Relaxed surfaces of AgSbTeO6 (P-31c)

Miller indices refer to the conventional cell with roughly a = 5.3 Å, c = 10.6 Å. A slab's termination, or an adsorbate's site, needn't be the most stable one. Unless it was free, the lattice is the bulk crystal's, which may come from another functional.

A (11-24) slab (8 Ag, 48 O, 8 Sb and 8 Te atoms), relaxed in r2SCAN with the first 36 atoms held:
72
Lattice="9.0929 0 0 0 14.7785 0 0 0 20.5783" pbc="T T F"
O 0.037 1.188 9.047
O 9.056 8.577 9.047
O 2.813 1.41 9.267
O 6.242 1.456 9.312
O 2.85 8.845 9.312
O 6.28 8.8 9.267
Ag 0 3.659 9.366
O 2.85 5.863 9.419
Sb 1.515 7.354 9.366
Te 7.577 7.354 9.366
Ag 0 11.049 9.366
O 6.242 13.252 9.419
Te 1.515 14.743 9.366
Sb 7.577 14.743 9.366
O 6.28 5.909 9.464
O 2.813 13.298 9.464
O 9.056 6.131 9.684
O 0.037 13.52 9.684
O 4.584 3.053 10.894
O 4.509 10.442 10.894
O 7.36 3.275 11.114
O 1.733 10.664 11.114
Sb 3.031 1.83 11.213
Te 6.062 1.83 11.213
O 1.696 3.321 11.16
Ag 4.546 5.524 11.213
Te 3.031 9.219 11.213
Sb 6.062 9.219 11.213
O 7.397 10.71 11.16
Ag 4.546 12.914 11.213
O 1.696 0.339 11.266
O 7.36 0.384 11.311
O 7.397 7.728 11.266
O 1.733 7.774 11.311
O 4.584 0.606 11.531
O 4.509 7.996 11.531
O 2.064 4.264 6.745
O 7.029 11.653 6.745
O 4.624 6.491 6.888
O 4.469 13.88 6.888
O 7.312 3.953 7.235
O 1.781 11.342 7.235
O 1.916 7.037 7.434
O 7.177 14.427 7.434
Te 3.086 5.486 7.539
O 7.364 6.986 7.49
Te 6.007 12.876 7.539
O 1.729 14.376 7.49
Sb 6.186 5.344 7.584
Sb 2.907 12.733 7.584
Ag 4.572 1.928 7.701
Ag 4.521 9.317 7.701
O 4.533 4.252 8.005
O 4.56 11.641 8.005
O 0.014 4.932 12.573
O 9.079 12.321 12.573
Ag 9.067 7.256 12.878
Ag 0.026 14.645 12.878
Te 1.46 3.697 13.039
Sb 7.453 3.84 12.994
Te 7.633 11.087 13.039
Sb 1.64 11.229 12.994
O 2.63 2.146 13.145
O 6.275 2.197 13.089
O 6.463 9.536 13.145
O 2.818 9.587 13.089
O 6.328 5.231 13.343
O 2.765 12.621 13.343
O 9.016 2.693 13.691
O 0.077 10.082 13.691
O 2.482 4.92 13.834
O 6.611 12.309 13.834

A (11-24) slab (8 Ag, 48 O, 8 Sb and 8 Te atoms), relaxed in r2SCAN with the first 36 atoms held:
72
Lattice="9.0929 0 0 0 14.7785 0 0 0 20.5783" pbc="T T F"
O 2.064 4.264 5.495
O 7.029 11.653 5.495
O 4.624 6.491 5.638
O 4.469 13.88 5.638
O 7.312 3.953 5.985
O 1.781 11.342 5.985
O 1.916 7.037 6.184
O 7.364 6.986 6.24
O 1.729 14.376 6.24
O 7.177 14.427 6.184
Sb 6.186 5.344 6.334
Te 3.086 5.486 6.289
Sb 2.907 12.733 6.334
Te 6.007 12.876 6.289
Ag 4.572 1.928 6.451
Ag 4.521 9.317 6.451
O 4.533 4.252 6.755
O 4.56 11.641 6.755
O 0.037 1.188 7.797
O 9.056 8.577 7.797
O 2.813 1.41 8.017
O 6.28 8.8 8.017
O 6.242 1.456 8.062
Ag 0 3.659 8.116
Sb 1.515 7.354 8.116
Te 7.577 7.354 8.116
O 2.85 8.845 8.062
Ag 0 11.049 8.116
Te 1.515 14.743 8.116
Sb 7.577 14.743 8.116
O 2.85 5.863 8.169
O 6.28 5.909 8.214
O 2.813 13.298 8.214
O 6.242 13.252 8.169
O 9.056 6.131 8.434
O 0.037 13.52 8.434
O 4.589 3.067 9.701
O 4.504 10.456 9.701
O 7.367 3.312 9.759
O 1.728 3.376 9.774
O 1.726 10.701 9.759
O 7.365 10.766 9.774
O 1.704 0.36 10.023
Sb 3.051 1.832 9.96
Te 6.074 1.849 9.97
O 7.389 7.749 10.023
Te 3.019 9.239 9.97
Sb 6.042 9.221 9.96
O 7.366 0.397 10.068
O 1.727 7.786 10.068
O 4.599 0.614 10.333
O 4.494 8.003 10.333
Ag 4.587 5.683 10.973
Ag 4.506 13.072 10.973
O 0.052 5.05 11.209
O 9.041 12.439 11.209
Ag 0.021 0.009 11.605
Te 1.52 3.837 11.613
Sb 7.533 3.896 11.636
Ag 9.072 7.398 11.605
Te 7.573 11.226 11.613
Sb 1.56 11.286 11.636
O 6.368 2.269 11.829
O 2.725 9.658 11.829
O 2.645 2.278 11.859
O 6.448 9.667 11.859
O 2.642 5.107 12.222
O 6.462 5.262 12.226
O 6.451 12.496 12.222
O 2.631 12.652 12.226
O 0.016 2.83 12.359
O 9.077 10.22 12.359

A (11-24) slab with H added as an adsorbate (8 Ag, 1 H, 48 O, 8 Sb and 8 Te atoms, net moment 1 μB), relaxed in r2SCAN with the first 36 atoms held:
73
Lattice="9.0929 0 0 0 14.7785 0 0 0 20.5783" pbc="T T F"
O 2.064 4.264 5.495
O 7.029 11.653 5.495
O 4.624 6.491 5.638
O 4.469 13.88 5.638
O 7.312 3.953 5.985
O 1.781 11.342 5.985
O 1.916 7.037 6.184
O 7.364 6.986 6.24
O 1.729 14.376 6.24
O 7.177 14.427 6.184
Sb 6.186 5.344 6.334
Te 3.086 5.486 6.289
Sb 2.907 12.733 6.334
Te 6.007 12.876 6.289
Ag 4.572 1.928 6.451
Ag 4.521 9.317 6.451
O 4.533 4.252 6.755
O 4.56 11.641 6.755
O 0.037 1.188 7.797
O 9.056 8.577 7.797
O 2.813 1.41 8.017
O 6.28 8.8 8.017
O 6.242 1.456 8.062
Ag 0 3.659 8.116
Sb 1.515 7.354 8.116
Te 7.577 7.354 8.116
O 2.85 8.845 8.062
Ag 0 11.049 8.116
Te 1.515 14.743 8.116
Sb 7.577 14.743 8.116
O 2.85 5.863 8.169
O 6.28 5.909 8.214
O 2.813 13.298 8.214
O 6.242 13.252 8.169
O 9.056 6.131 8.434
O 0.037 13.52 8.434
O 4.6 3.054 9.638
O 4.508 10.459 9.701
O 7.375 3.298 9.809
O 1.73 10.705 9.754
O 7.379 10.767 9.767
Ag 4.521 5.482 9.907
O 1.708 0.317 10.019
Sb 3.024 1.818 9.985
Te 6.06 1.824 9.959
O 1.693 3.301 10.017
O 7.38 7.726 10.018
Te 3.024 9.243 9.975
Sb 6.048 9.233 9.97
O 7.364 0.386 10.057
O 1.724 7.786 10.055
O 4.601 0.586 10.246
O 4.503 7.993 10.29
Ag 4.508 13.136 11.021
O 9.051 12.481 11.207
O 0.08 4.923 11.515
O 3.166 5.119 11.535
Ag 0.011 7.17 11.514
Sb 1.564 11.308 11.63
Te 7.589 11.255 11.606
Ag 0.03 0.131 11.696
Sb 7.781 3.569 11.719
O 6.32 2.193 11.827
O 2.725 9.66 11.823
O 2.957 2.172 11.906
Te 1.863 3.826 11.917
O 6.464 9.682 11.854
O 6.449 12.503 12.223
O 0.081 2.408 12.318
O 2.658 12.636 12.257
O 9.085 10.258 12.363
O 6.653 4.861 12.601
H 5.771 4.484 12.736

A (11-24) slab with H added as an adsorbate (8 Ag, 1 H, 48 O, 8 Sb and 8 Te atoms, net moment 1 μB), relaxed in r2SCAN with the first 36 atoms held:
73
Lattice="9.0929 0 0 0 14.7785 0 0 0 20.5783" pbc="T T F"
O 2.064 4.264 5.495
O 7.029 11.653 5.495
O 4.624 6.491 5.638
O 4.469 13.88 5.638
O 7.312 3.953 5.985
O 1.781 11.342 5.985
O 1.916 7.037 6.184
O 7.364 6.986 6.24
O 1.729 14.376 6.24
O 7.177 14.427 6.184
Sb 6.186 5.344 6.334
Te 3.086 5.486 6.289
Sb 2.907 12.733 6.334
Te 6.007 12.876 6.289
Ag 4.572 1.928 6.451
Ag 4.521 9.317 6.451
O 4.533 4.252 6.755
O 4.56 11.641 6.755
O 0.037 1.188 7.797
O 9.056 8.577 7.797
O 2.813 1.41 8.017
O 6.28 8.8 8.017
O 6.242 1.456 8.062
Ag 0 3.659 8.116
Sb 1.515 7.354 8.116
Te 7.577 7.354 8.116
O 2.85 8.845 8.062
Ag 0 11.049 8.116
Te 1.515 14.743 8.116
Sb 7.577 14.743 8.116
O 2.85 5.863 8.169
O 6.28 5.909 8.214
O 2.813 13.298 8.214
O 6.242 13.252 8.169
O 9.056 6.131 8.434
O 0.037 13.52 8.434
O 4.567 3.037 9.62
O 7.354 3.286 9.683
O 4.503 10.47 9.696
O 1.73 10.713 9.753
O 7.373 10.778 9.765
O 1.687 0.335 10.014
Sb 3.005 1.837 9.995
Te 6.049 1.828 9.953
O 1.7 3.382 10.009
Ag 4.835 5.487 9.99
O 7.372 7.738 10.009
Te 3.021 9.248 9.97
Sb 6.041 9.244 9.964
O 7.34 0.375 10.063
O 1.721 7.792 10.057
O 4.58 0.605 10.296
O 4.502 8.01 10.293
Ag 4.509 13.165 11.075
O 9.051 12.48 11.217
O 0.073 5.066 11.432
Sb 7.578 3.877 11.543
O 3.354 5.086 11.476
Ag 9.054 7.343 11.575
Sb 1.564 11.31 11.629
Te 7.589 11.257 11.604
Ag 0 0.24 11.651
O 6.323 2.295 11.783
O 6.309 5.221 11.797
O 2.722 9.662 11.822
O 2.736 2.111 11.918
Te 1.631 3.764 11.921
O 6.467 9.683 11.851
O 9.025 2.659 12.201
O 6.451 12.497 12.242
H 3.938 5.071 12.253
O 9.084 10.239 12.345
O 2.655 12.629 12.28

A (11-24) slab (8 Ag, 48 O, 8 Sb and 8 Te atoms), relaxed in HSE06+D4 with the first 36 atoms held:
72
Lattice="9.0929 0 0 0 14.7785 0 0 0 20.5783" pbc="T T F"
O 2.064 4.264 5.495
O 7.029 11.653 5.495
O 4.624 6.491 5.638
O 4.469 13.88 5.638
O 7.312 3.953 5.985
O 1.781 11.342 5.985
O 1.916 7.037 6.184
O 7.364 6.986 6.24
O 1.729 14.376 6.24
O 7.177 14.427 6.184
Sb 6.186 5.344 6.334
Te 3.086 5.486 6.289
Sb 2.907 12.733 6.334
Te 6.007 12.876 6.289
Ag 4.572 1.928 6.451
Ag 4.521 9.317 6.451
O 4.533 4.252 6.755
O 4.56 11.641 6.755
O 0.037 1.188 7.797
O 9.056 8.577 7.797
O 2.813 1.41 8.017
O 6.28 8.8 8.017
O 6.242 1.456 8.062
Ag 0 3.659 8.116
Sb 1.515 7.354 8.116
Te 7.577 7.354 8.116
O 2.85 8.845 8.062
Ag 0 11.049 8.116
Te 1.515 14.743 8.116
Sb 7.577 14.743 8.116
O 2.85 5.863 8.169
O 6.28 5.909 8.214
O 2.813 13.298 8.214
O 6.242 13.252 8.169
O 9.056 6.131 8.434
O 0.037 13.52 8.434
O 4.593 3.048 9.692
O 7.346 3.294 9.73
O 1.758 3.365 9.745
O 4.5 10.437 9.692
O 1.747 10.683 9.73
O 7.335 10.754 9.745
Sb 3.06 1.824 9.938
Te 6.069 1.841 9.947
Te 3.024 9.23 9.947
Sb 6.033 9.213 9.938
O 1.707 0.367 10
O 7.361 0.406 10.046
O 1.732 7.795 10.046
O 7.386 7.756 10
O 4.603 0.62 10.305
O 4.49 8.01 10.305
Ag 4.605 5.656 10.925
Ag 4.488 13.045 10.925
O 0.054 4.995 11.11
O 9.039 12.384 11.11
Te 1.509 3.816 11.561
Sb 7.543 3.875 11.584
Ag 9.07 7.327 11.583
Te 7.584 11.205 11.561
Sb 1.55 11.264 11.584
Ag 0.023 14.716 11.583
O 2.631 2.274 11.817
O 6.378 2.264 11.789
O 2.715 9.654 11.789
O 6.462 9.663 11.817
O 2.584 5.081 12.219
O 6.507 5.242 12.196
O 6.509 12.47 12.219
O 2.586 12.631 12.196
O 0.021 2.848 12.328
O 9.072 10.237 12.328

A (11-24) slab with H added as an adsorbate (8 Ag, 1 H, 48 O, 8 Sb and 8 Te atoms, net moment 1 μB), relaxed in HSE06+D4 with the first 36 atoms held:
73
Lattice="9.0929 0 0 0 14.7785 0 0 0 20.5783" pbc="T T F"
O 2.064 4.264 5.495
O 7.029 11.653 5.495
O 4.624 6.491 5.638
O 4.469 13.88 5.638
O 7.312 3.953 5.985
O 1.781 11.342 5.985
O 1.916 7.037 6.184
O 7.364 6.986 6.24
O 1.729 14.376 6.24
O 7.177 14.427 6.184
Sb 6.186 5.344 6.334
Te 3.086 5.486 6.289
Sb 2.907 12.733 6.334
Te 6.007 12.876 6.289
Ag 4.572 1.928 6.451
Ag 4.521 9.317 6.451
O 4.533 4.252 6.755
O 4.56 11.641 6.755
O 0.037 1.188 7.797
O 9.056 8.577 7.797
O 2.813 1.41 8.017
O 6.28 8.8 8.017
O 6.242 1.456 8.062
Ag 0 3.659 8.116
Sb 1.515 7.354 8.116
Te 7.577 7.354 8.116
O 2.85 8.845 8.062
Ag 0 11.049 8.116
Te 1.515 14.743 8.116
Sb 7.577 14.743 8.116
O 2.85 5.863 8.169
O 6.28 5.909 8.214
O 2.813 13.298 8.214
O 6.242 13.252 8.169
O 9.056 6.131 8.434
O 0.037 13.52 8.434
O 4.59 3.024 9.641
O 4.506 10.447 9.687
O 1.751 10.688 9.725
O 7.351 10.755 9.743
O 7.334 3.28 9.801
Te 6.039 1.806 9.937
Te 3.031 9.241 9.949
Sb 6.04 9.225 9.946
O 1.708 0.326 9.997
O 7.352 0.395 10.038
Sb 3.03 1.805 9.964
O 1.694 3.28 9.976
Ag 4.455 5.498 9.976
O 7.381 7.737 9.997
O 1.737 7.796 10.033
O 4.593 0.58 10.226
O 4.498 8.012 10.275
Ag 4.494 13.069 10.936
O 9.048 12.417 11.116
O 0.048 4.87 11.475
Ag 0.036 7.148 11.496
Te 7.597 11.226 11.56
Sb 1.554 11.283 11.58
Ag 0.036 0.044 11.674
Sb 7.735 3.54 11.687
O 2.995 5.128 11.663
O 6.302 2.168 11.798
O 2.715 9.657 11.782
O 6.475 9.674 11.815
O 2.91 2.168 11.877
Te 1.767 3.769 11.855
O 6.506 12.474 12.222
O 2.613 12.618 12.217
O 0.061 2.408 12.268
O 9.081 10.26 12.327
O 6.658 4.805 12.636
H 5.781 4.437 12.802
